Relaxed structures: LaTa2Ru3

In LaTa2Ru3, every La atom was replaced by Sc, Y or Lu. Each began in the structure of LaTa2Ru3, and the atoms and the lattice relaxed within its symmetry.

LaTa2Ru3 (P4/mmm), relaxed in LAK (VASP):
{"group": "P4/mmm", "cell": {"a": 3.211, "c": 10.939}, "sites": [["La", "1a", 0, 0, 0], ["Ru", "1d", 0.5, 0.5, 0.5], ["Ru", "2h", 0.5, 0.5, 0.2208], ["Ta", "2g", 0, 0, 0.3459]]}

LaTa2Ru3 (P4/mmm), relaxed in OFR2 (VASP):
{"group": "P4/mmm", "cell": {"a": 3.144, "c": 10.709}, "sites": [["La", "1a", 0, 0, 0], ["Ru", "1d", 0.5, 0.5, 0.5], ["Ru", "2h", 0.5, 0.5, 0.2175], ["Ta", "2g", 0, 0, 0.3451]]}

LaTa2Ru3 (P4/mmm), relaxed in HSE06 (our DFT code):
{"group": "P4/mmm", "cell": {"a": 3.156, "c": 10.728}, "sites": [["La", "1a", 0, 0, 0], ["Ru", "1d", 0.5, 0.5, 0.5], ["Ru", "2h", 0.5, 0.5, 0.2206], ["Ta", "2g", 0, 0, 0.3452]]}

LaTa2Ru3 (P4/mmm), relaxed in HISS (our DFT code):
{"group": "P4/mmm", "cell": {"a": 3.152, "c": 10.731}, "sites": [["La", "1a", 0, 0, 0], ["Ru", "1d", 0.5, 0.5, 0.5], ["Ru", "2h", 0.5, 0.5, 0.2222], ["Ta", "2g", 0, 0, 0.3456]]}

ScTa2Ru3 (P4/mmm), relaxed in PBEsol (our DFT code):
{"group": "P4/mmm", "cell": {"a": 3.144, "c": 9.475}, "sites": [["Ru", "1d", 0.5, 0.5, 0.5], ["Ru", "2h", 0.5, 0.5, 0.1752], ["Sc", "1a", 0, 0, 0], ["Ta", "2g", 0, 0, 0.3331]]}

ScTa2Ru3 (P4/mmm), relaxed in LAK (VASP):
{"group": "P4/mmm", "cell": {"a": 3.206, "c": 9.665}, "sites": [["Ru", "1d", 0.5, 0.5, 0.5], ["Ru", "2h", 0.5, 0.5, 0.176], ["Sc", "1a", 0, 0, 0], ["Ta", "2g", 0, 0, 0.3331]]}

ScTa2Ru3 (P4/mmm), relaxed in OFR2 (VASP):
{"group": "P4/mmm", "cell": {"a": 3.152, "c": 9.504}, "sites": [["Ru", "1d", 0.5, 0.5, 0.5], ["Ru", "2h", 0.5, 0.5, 0.1759], ["Sc", "1a", 0, 0, 0], ["Ta", "2g", 0, 0, 0.3335]]}

ScTa2Ru3 (P4/mmm), relaxed in HSE06 (our DFT code):
{"group": "P4/mmm", "cell": {"a": 3.156, "c": 9.512}, "sites": [["Ru", "1d", 0.5, 0.5, 0.5], ["Ru", "2h", 0.5, 0.5, 0.1765], ["Sc", "1a", 0, 0, 0], ["Ta", "2g", 0, 0, 0.3333]]}

ScTa2Ru3 (P4/mmm), relaxed in HISS (our DFT code):
{"group": "P4/mmm", "cell": {"a": 3.145, "c": 9.51}, "sites": [["Ru", "1d", 0.5, 0.5, 0.5], ["Ru", "2h", 0.5, 0.5, 0.1762], ["Sc", "1a", 0, 0, 0], ["Ta", "2g", 0, 0, 0.3324]]}

YTa2Ru3 (P4/mmm), relaxed in PBEsol (our DFT code):
{"group": "P4/mmm", "cell": {"a": 3.134, "c": 10.27}, "sites": [["Ru", "1d", 0.5, 0.5, 0.5], ["Ru", "2h", 0.5, 0.5, 0.2028], ["Ta", "2g", 0, 0, 0.3401], ["Y", "1a", 0, 0, 0]]}

YTa2Ru3 (P4/mmm), relaxed in LAK (VASP):
{"group": "P4/mmm", "cell": {"a": 3.202, "c": 10.529}, "sites": [["Ru", "1d", 0.5, 0.5, 0.5], ["Ru", "2h", 0.5, 0.5, 0.2068], ["Ta", "2g", 0, 0, 0.3402], ["Y", "1a", 0, 0, 0]]}

YTa2Ru3 (P4/mmm), relaxed in OFR2 (VASP):
{"group": "P4/mmm", "cell": {"a": 3.142, "c": 10.318}, "sites": [["Ru", "1d", 0.5, 0.5, 0.5], ["Ru", "2h", 0.5, 0.5, 0.2043], ["Ta", "2g", 0, 0, 0.3403], ["Y", "1a", 0, 0, 0]]}

YTa2Ru3 (P4/mmm), relaxed in HSE06 (our DFT code):
{"group": "P4/mmm", "cell": {"a": 3.148, "c": 10.387}, "sites": [["Ru", "1d", 0.5, 0.5, 0.5], ["Ru", "2h", 0.5, 0.5, 0.209], ["Ta", "2g", 0, 0, 0.3404], ["Y", "1a", 0, 0, 0]]}

YTa2Ru3 (P4/mmm), relaxed in HISS (our DFT code):
{"group": "P4/mmm", "cell": {"a": 3.143, "c": 10.397}, "sites": [["Ru", "1d", 0.5, 0.5, 0.5], ["Ru", "2h", 0.5, 0.5, 0.2113], ["Ta", "2g", 0, 0, 0.3408], ["Y", "1a", 0, 0, 0]]}

LuTa2Ru3 (P4/mmm), relaxed in PBEsol (our DFT code):
{"group": "P4/mmm", "cell": {"a": 3.169, "c": 9.692}, "sites": [["Lu", "1a", 0, 0, 0], ["Ru", "1d", 0.5, 0.5, 0.5], ["Ru", "2h", 0.5, 0.5, 0.1863], ["Ta", "2g", 0, 0, 0.3378]]}

LuTa2Ru3 (P4/mmm), relaxed in LAK (VASP):
{"group": "P4/mmm", "cell": {"a": 3.237, "c": 9.851}, "sites": [["Lu", "1a", 0, 0, 0], ["Ru", "1d", 0.5, 0.5, 0.5], ["Ru", "2h", 0.5, 0.5, 0.1859], ["Ta", "2g", 0, 0, 0.3376]]}

LuTa2Ru3 (P4/mmm), relaxed in OFR2 (VASP):
{"group": "P4/mmm", "cell": {"a": 3.177, "c": 9.702}, "sites": [["Lu", "1a", 0, 0, 0], ["Ru", "1d", 0.5, 0.5, 0.5], ["Ru", "2h", 0.5, 0.5, 0.1863], ["Ta", "2g", 0, 0, 0.3379]]}

LuTa2Ru3 (P4/mmm), relaxed in HSE06 (our DFT code):
{"group": "P4/mmm", "cell": {"a": 3.18, "c": 9.776}, "sites": [["Lu", "1a", 0, 0, 0], ["Ru", "1d", 0.5, 0.5, 0.5], ["Ru", "2h", 0.5, 0.5, 0.1885], ["Ta", "2g", 0, 0, 0.3379]]}

LuTa2Ru3 (P4/mmm), relaxed in HISS (our DFT code):
{"group": "P4/mmm", "cell": {"a": 3.177, "c": 9.702}, "sites": [["Lu", "1a", 0, 0, 0], ["Ru", "1d", 0.5, 0.5, 0.5], ["Ru", "2h", 0.5, 0.5, 0.1866], ["Ta", "2g", 0, 0, 0.3377]]}

ScTa2Ru3 (P4/mmm), held on the lattice of LaTa2Ru3, relaxed in r2SCAN (our DFT code):
{"group": "P4/mmm", "cell": {"a": 3.158, "c": 10.784}, "sites": [["Ru", "1d", 0.5, 0.5, 0.5], ["Ru", "2h", 0.5, 0.5, 0.2047], ["Sc", "1a", 0, 0, 0], ["Ta", "2g", 0, 0, 0.3388]]}

ScTa2Ru3 (P4/mmm), held on the lattice of LaTa2Ru3, relaxed in PBEsol (our DFT code):
{"group": "P4/mmm", "cell": {"a": 3.135, "c": 10.674}, "sites": [["Ru", "1d", 0.5, 0.5, 0.5], ["Ru", "2h", 0.5, 0.5, 0.1993], ["Sc", "1a", 0, 0, 0], ["Ta", "2g", 0, 0, 0.3375]]}

ScTa2Ru3 (P4/mmm), held on the lattice of LaTa2Ru3, relaxed in LAK (VASP):
{"group": "P4/mmm", "cell": {"a": 3.211, "c": 10.941}, "sites": [["Ru", "1d", 0.5, 0.5, 0.5], ["Ru", "2h", 0.5, 0.5, 0.2065], ["Sc", "1a", 0, 0, 0], ["Ta", "2g", 0, 0, 0.339]]}

ScTa2Ru3 (P4/mmm), held on the lattice of LaTa2Ru3, relaxed in OFR2 (VASP):
{"group": "P4/mmm", "cell": {"a": 3.144, "c": 10.709}, "sites": [["Ru", "1d", 0.5, 0.5, 0.5], ["Ru", "2h", 0.5, 0.5, 0.2012], ["Sc", "1a", 0, 0, 0], ["Ta", "2g", 0, 0, 0.338]]}

ScTa2Ru3 (P4/mmm), held on the lattice of LaTa2Ru3, relaxed in HSE06 (our DFT code):
{"group": "P4/mmm", "cell": {"a": 3.156, "c": 10.728}, "sites": [["Ru", "1d", 0.5, 0.5, 0.5], ["Ru", "2h", 0.5, 0.5, 0.2081], ["Sc", "1a", 0, 0, 0], ["Ta", "2g", 0, 0, 0.339]]}

ScTa2Ru3 (P4/mmm), held on the lattice of LaTa2Ru3, relaxed in HISS (our DFT code):
{"group": "P4/mmm", "cell": {"a": 3.152, "c": 10.731}, "sites": [["Ru", "1d", 0.5, 0.5, 0.5], ["Ru", "2h", 0.5, 0.5, 0.2104], ["Sc", "1a", 0, 0, 0], ["Ta", "2g", 0, 0, 0.3395]]}
